Relaxed structures: Pnnm Pd2B(110) on P42/mnm SnO2(110)

1 cell of Pd2B(110) on 1 of SnO2(110), with [001] along [001]; the film is strained by +2.2% and −3.5% in the plane and +0.4% along its normal. The learned potential PET-MAD placed the film on the substrate, for up to three pairs of terminations. DFT then relaxed up to 6 Å on each side of the interface, with the rest of the substrate held and the rest of the film rigid, and the same atoms of each slab alone.

The interface (8 B, 24 O, 16 Pd and 12 Sn atoms), relaxed in r2SCAN+rVV10:
60
Lattice="3.2048 0 0 0 6.7203 0 0 0 48" pbc="T T F"
O 3.204 0 7.248
O 1.602 2.111 8.421
O 1.602 4.6 8.418
Sn 1.602 6.716 8.413
Sn 3.204 3.356 8.684
O 0.001 6.716 9.861
O 3.204 3.359 10.677
Sn 0 6.718 11.907
O 1.603 1.313 11.954
Sn 1.602 3.358 11.997
O 1.602 5.403 11.955
O 0 3.36 13.253
O 0 0 14.001
Sn 1.602 0 15.307
O 1.602 2.054 15.307
Sn 0 3.36 15.307
O 1.602 4.666 15.307
O 0 0 16.613
O 0 3.36 17.361
Sn 0 0 18.668
O 1.602 1.306 18.668
Sn 1.602 3.36 18.668
O 1.602 5.414 18.668
O 0 3.36 19.974
O 0 0 20.721
Sn 0 3.36 22.016
O 1.602 4.657 21.971
Sn 1.602 6.704 22.026
O 1.602 2.039 22.053
O 0 6.629 23.345
O 0 3.486 24.047
O 1.603 1.308 25.217
Sn 0 0.018 25.391
Sn 1.603 3.373 25.37
O 1.603 5.438 25.599
O 0 3.21 26.63
Pd 0.001 1.37 27.842
Pd 1.604 5.771 28.719
B 1.604 1.102 29.149
B 0.001 4.447 29.09
Pd 1.604 3.184 29.552
Pd 0.001 0.876 30.552
Pd 0.002 4.891 31.219
Pd 1.604 2.643 32.291
B 0.001 1.323 32.614
B 1.604 4.691 32.601
Pd 1.604 0.002 32.964
Pd 0.002 4.49 34.002
Pd 0 1.805 34.7
Pd 1.604 6.287 35.751
B 1.603 1.6 36.089
B 3.204 4.965 36.071
Pd 1.601 3.639 36.416
Pd 0.001 1.374 37.47
Pd 0.002 5.372 38.126
Pd 1.604 3.053 39.206
B 1.605 5.118 39.547
B 3.203 1.774 39.61
Pd 1.599 0.463 39.933
Pd 0.002 4.894 40.805

The strained slab of Pnnm Pd2B(110) alone (8 B and 16 Pd atoms), relaxed in r2SCAN+rVV10:
24
Lattice="3.2048 0 0 0 6.7203 0 0 0 25.92" pbc="T T F"
Pd 0.003 1.332 6.497
Pd 1.606 5.754 7.416
B 0.003 4.427 7.689
B 1.606 1.089 7.755
Pd 1.606 3.152 8.092
Pd 0.003 0.82 9.175
Pd 0.004 4.834 9.832
Pd 1.605 2.573 10.862
B 0.003 1.255 11.22
B 1.606 4.617 11.209
Pd 1.605 6.65 11.592
Pd 0.004 4.391 12.607
Pd 0.002 1.706 13.305
Pd 1.605 6.188 14.356
B 1.604 1.501 14.694
B 0.001 4.866 14.676
Pd 1.603 3.54 15.021
Pd 0.003 1.275 16.075
Pd 0.003 5.273 16.731
Pd 1.605 2.954 17.811
B 3.204 1.674 18.215
B 1.606 5.019 18.152
Pd 1.601 0.364 18.538
Pd 0.003 4.795 19.41
